Relaxed structures from a DFT study of gaseous CrCl3; name: chromium trichloride

They can include metastable forms and fragments. An ion may have rearranged or come apart. Learned potentials proposed many of the starting structures.

The neutral form of CrCl3 (3 Cl and 1 Cr atoms, quartet), relaxed in ωB97X-D3(BJ):
4
pbc="F F F"
Cr -0.057 -0.004 0.156
Cl 0.495 -2.047 0.066
Cl -1.884 0.604 -0.729
Cl 1.446 1.447 0.507

The cation of CrCl3 (3 Cl and 1 Cr atoms, charge +1, triplet), relaxed in ωB97X-D3(BJ):
4
pbc="F F F"
Cr 0.001 0.03 0.097
Cl 0.41 -1.964 0.052
Cl -1.823 0.517 -0.661
Cl 1.412 1.417 0.512

The anion of CrCl3 (3 Cl and 1 Cr atoms, charge -1, quintet), relaxed in ωB97X-D3(BJ):
4
pbc="F F F"
Cr 0.074 0.024 -0.126
Cl -1.318 0.065 -1.948
Cl 2.311 0.304 0.285
Cl -1.066 -0.393 1.788
